Relaxed surfaces of CuAu3Ti4 (Pmma)

Miller indices refer to the conventional cell with roughly a = 4.6 Å, b = 11.6 Å, c = 4.9 Å. A slab's termination, or an adsorbate's site, needn't be the most stable one. Unless it was free, the lattice is the bulk crystal's, which may come from another functional.

A (001) slab (24 Au, 8 Cu and 32 Ti atoms), relaxed in r2SCAN:
64
Lattice="4.5732 0 0 0 11.558 0 0 0 32.6879" pbc="T T F"
Au 3.43 0 7.408
Au 3.43 3.005 7.508
Au 3.43 8.553 7.508
Cu 3.43 5.779 7.636
Ti 1.143 1.435 8.055
Ti 1.143 10.123 8.055
Ti 1.143 4.455 8.171
Ti 1.143 7.103 8.171
Ti 3.43 1.443 9.833
Ti 3.43 10.115 9.833
Ti 3.43 4.452 9.945
Ti 3.43 7.106 9.945
Au 1.143 0 10.546
Au 1.143 2.951 10.555
Au 1.143 8.607 10.555
Cu 1.143 5.779 10.679
Au 3.43 0 12.279
Au 3.43 2.969 12.326
Cu 3.43 5.779 12.282
Au 3.43 8.589 12.326
Ti 1.143 1.438 13.001
Ti 1.143 4.439 12.988
Ti 1.143 7.119 12.988
Ti 1.143 10.12 13.001
Ti 3.43 1.444 14.779
Ti 3.43 4.449 14.806
Ti 3.43 7.109 14.806
Ti 3.43 10.114 14.779
Au 1.143 0 15.483
Au 1.143 2.98 15.466
Cu 1.143 5.779 15.54
Au 1.143 8.578 15.466
Cu 3.43 5.779 17.148
Au 3.43 0 17.205
Au 3.43 2.98 17.222
Au 3.43 8.578 17.222
Ti 1.143 1.444 17.91
Ti 1.143 4.449 17.882
Ti 1.143 7.109 17.882
Ti 1.143 10.114 17.91
Ti 3.43 1.439 19.688
Ti 3.43 4.439 19.7
Ti 3.43 7.119 19.7
Ti 3.43 10.119 19.688
Au 1.143 0 20.409
Au 1.143 2.969 20.362
Cu 1.143 5.779 20.406
Au 1.143 8.589 20.362
Cu 3.43 5.779 22.008
Au 3.43 0 22.142
Au 3.43 2.951 22.134
Au 3.43 8.607 22.134
Ti 1.143 4.452 22.742
Ti 1.143 7.106 22.742
Ti 1.143 1.443 22.855
Ti 1.143 10.115 22.855
Ti 3.43 4.455 24.517
Ti 3.43 7.103 24.517
Ti 3.43 1.435 24.633
Ti 3.43 10.123 24.633
Cu 1.143 5.779 25.051
Au 1.143 3.006 25.18
Au 1.143 8.552 25.18
Au 1.143 0 25.281

A (100) slab (36 Au, 12 Cu and 48 Ti atoms), relaxed in r2SCAN:
96
Lattice="9.8024 0 0 0 11.558 0 0 0 26.133" pbc="T T F"
Au 0.863 0 7.25
Au 5.764 0 7.25
Au 0.898 3.009 7.327
Au 5.799 3.009 7.327
Au 0.898 8.549 7.327
Au 5.799 8.549 7.327
Ti 3.295 1.424 7.366
Ti 8.196 1.424 7.366
Ti 3.295 10.134 7.366
Ti 8.196 10.134 7.366
Ti 3.284 4.437 7.513
Ti 8.185 4.437 7.513
Cu 0.79 5.779 7.513
Cu 5.691 5.779 7.513
Ti 3.284 7.121 7.513
Ti 8.185 7.121 7.513
Ti 1.513 1.432 9.533
Ti 6.414 1.432 9.533
Ti 1.513 10.126 9.533
Ti 6.414 10.126 9.533
Au 3.983 0 9.637
Au 8.884 0 9.637
Ti 1.497 4.454 9.644
Ti 6.398 4.454 9.644
Ti 1.497 7.104 9.644
Ti 6.398 7.104 9.644
Au 3.971 2.939 9.668
Au 8.873 2.939 9.668
Cu 4.046 5.779 9.733
Cu 8.947 5.779 9.733
Au 3.971 8.619 9.668
Au 8.873 8.619 9.668
Au 0.847 0 11.876
Au 5.749 0 11.876
Au 0.869 2.949 11.891
Au 5.77 2.949 11.891
Cu 0.791 5.779 11.922
Cu 5.692 5.779 11.922
Au 0.869 8.609 11.891
Au 5.77 8.609 11.891
Ti 3.325 1.438 11.958
Ti 8.226 1.438 11.958
Ti 3.357 4.445 11.967
Ti 8.259 4.445 11.967
Ti 3.357 7.113 11.967
Ti 8.259 7.113 11.967
Ti 3.325 10.12 11.958
Ti 8.226 10.12 11.958
Ti 1.577 1.438 14.175
Ti 6.478 1.438 14.175
Au 4.032 2.949 14.242
Au 8.934 2.949 14.242
Ti 1.544 4.445 14.166
Ti 6.445 4.445 14.166
Cu 4.11 5.779 14.211
Cu 9.011 5.779 14.211
Ti 1.544 7.113 14.166
Ti 6.445 7.113 14.166
Au 4.032 8.609 14.242
Au 8.934 8.609 14.242
Ti 1.577 10.12 14.175
Ti 6.478 10.12 14.175
Au 4.054 0 14.257
Au 8.955 0 14.257
Cu 0.855 5.779 16.4
Cu 5.756 5.779 16.4
Au 0.918 0 16.496
Au 5.82 0 16.496
Au 0.93 2.939 16.465
Au 5.831 2.939 16.465
Ti 3.405 4.454 16.489
Ti 8.306 4.454 16.489
Ti 3.405 7.104 16.489
Ti 8.306 7.104 16.489
Au 0.93 8.619 16.465
Au 5.831 8.619 16.465
Ti 3.388 1.432 16.6
Ti 8.29 1.432 16.6
Ti 3.388 10.126 16.6
Ti 8.29 10.126 16.6
Ti 1.617 4.437 18.62
Ti 6.519 4.437 18.62
Cu 4.111 5.779 18.62
Cu 9.013 5.779 18.62
Ti 1.617 7.121 18.62
Ti 6.519 7.121 18.62
Ti 1.606 1.424 18.768
Ti 6.507 1.424 18.768
Au 4.003 3.009 18.806
Au 8.904 3.009 18.806
Au 4.003 8.549 18.806
Au 8.904 8.549 18.806
Ti 1.606 10.134 18.768
Ti 6.507 10.134 18.768
Au 4.039 0 18.883
Au 8.94 0 18.883

A (010) slab (12 Au, 4 Cu and 16 Ti atoms), relaxed in r2SCAN with the first 16 atoms held:
32
Lattice="4.5732 0 0 0 9.8024 0 0 0 24.7214" pbc="T T F"
Cu 3.43 0.808 10.144
Cu 1.143 4.093 10.144
Cu 3.43 5.71 10.144
Cu 1.143 8.994 10.144
Ti 1.143 1.533 11.472
Ti 3.43 3.369 11.472
Ti 1.143 6.434 11.472
Ti 3.43 8.27 11.472
Au 3.43 0.878 12.937
Au 1.143 4.023 12.937
Au 3.43 5.78 12.937
Au 1.143 8.924 12.937
Ti 1.143 1.557 14.474
Ti 3.43 3.344 14.474
Ti 1.143 6.459 14.474
Ti 3.43 8.245 14.474
Au 3.43 0.925 7.345
Au 1.143 3.976 7.345
Au 3.43 5.826 7.345
Au 1.143 8.878 7.345
Ti 1.143 1.496 8.779
Ti 3.43 3.405 8.779
Ti 1.143 6.398 8.779
Ti 3.43 8.306 8.779
Au 3.43 0.849 15.987
Au 1.143 4.052 15.987
Au 3.43 5.75 15.987
Au 1.143 8.953 15.987
Ti 1.143 1.571 17.233
Ti 3.43 3.33 17.233
Ti 1.143 6.472 17.233
Ti 3.43 8.231 17.233

A (041) slab (36 Au, 12 Cu and 48 Ti atoms, net moment 0.4 μB), relaxed in r2SCAN:
96
Lattice="4.5732 0 0 0 22.7582 0 0 0 28.2784" pbc="T T F"
Au 1.143 0.723 7.426
Ti 1.143 3.658 7.533
Au 1.143 17.703 7.485
Au 1.143 11.993 7.62
Ti 1.143 14.888 7.637
Ti 1.143 20.578 7.552
Cu 1.143 6.545 7.732
Ti 1.143 9.186 7.77
Au 3.43 19.324 8.144
Au 3.43 2.353 8.166
Ti 3.43 5.299 8.34
Ti 3.43 22.24 8.325
Cu 3.43 7.939 8.394
Au 3.43 13.633 8.372
Ti 3.43 16.525 8.44
Ti 3.43 10.843 8.541
Ti 1.143 2.012 9.862
Ti 1.143 7.784 9.943
Ti 1.143 19.022 9.879
Au 1.143 4.946 9.954
Ti 1.143 13.327 9.993
Au 1.143 21.918 9.989
Cu 1.143 10.651 10.112
Au 1.143 16.174 10.137
Ti 3.43 20.565 10.729
Au 3.43 0.679 10.796
Ti 3.43 3.519 10.811
Au 3.43 6.455 10.821
Ti 3.43 9.353 10.764
Cu 3.43 12.049 10.865
Au 3.43 17.71 10.924
Ti 3.43 14.838 11.004
Ti 1.143 0.613 12.389
Au 1.143 3.448 12.432
Au 1.143 9.217 12.426
Ti 1.143 12.088 12.359
Ti 1.143 6.31 12.506
Cu 1.143 14.884 12.543
Au 1.143 20.441 12.468
Ti 1.143 17.595 12.566
Ti 3.43 2.106 13.331
Au 3.43 4.938 13.302
Au 3.43 10.733 13.29
Cu 3.43 16.282 13.324
Au 3.43 21.976 13.341
Ti 3.43 7.859 13.361
Ti 3.43 13.596 13.364
Ti 3.43 19.177 13.423
Ti 1.143 4.808 14.918
Ti 1.143 10.56 14.947
Au 1.143 13.448 14.937
Ti 1.143 16.248 14.856
Ti 1.143 21.828 14.915
Au 1.143 1.934 14.988
Au 1.143 7.728 14.977
Cu 1.143 19.142 14.955
Ti 3.43 17.83 15.713
Cu 3.43 20.54 15.736
Ti 3.43 6.356 15.772
Au 3.43 9.218 15.846
Au 3.43 14.983 15.81
Ti 3.43 0.579 15.919
Au 3.43 3.45 15.853
Ti 3.43 12.054 15.889
Ti 1.143 20.587 17.274
Cu 1.143 0.617 17.413
Au 1.143 17.714 17.354
Ti 1.143 3.313 17.514
Au 1.143 6.211 17.457
Ti 1.143 9.148 17.467
Au 1.143 11.987 17.483
Ti 1.143 14.859 17.549
Au 3.43 19.25 18.141
Cu 3.43 2.015 18.166
Ti 3.43 4.883 18.336
Au 3.43 7.72 18.324
Au 3.43 13.507 18.289
Ti 3.43 22.097 18.285
Ti 3.43 10.654 18.416
Ti 3.43 16.403 18.399
Ti 1.143 1.824 19.737
Ti 1.143 18.899 19.839
Cu 1.143 4.727 19.884
Ti 1.143 7.367 19.938
Au 1.143 21.791 19.906
Ti 1.143 13.185 19.953
Au 1.143 10.313 20.112
Au 1.143 16.1 20.134
Ti 3.43 3.48 20.508
Cu 3.43 6.121 20.546
Ti 3.43 20.536 20.641
Au 3.43 0.673 20.659
Ti 3.43 9.009 20.746
Ti 3.43 14.847 20.727
Au 3.43 17.722 20.794
Au 3.43 11.943 20.853
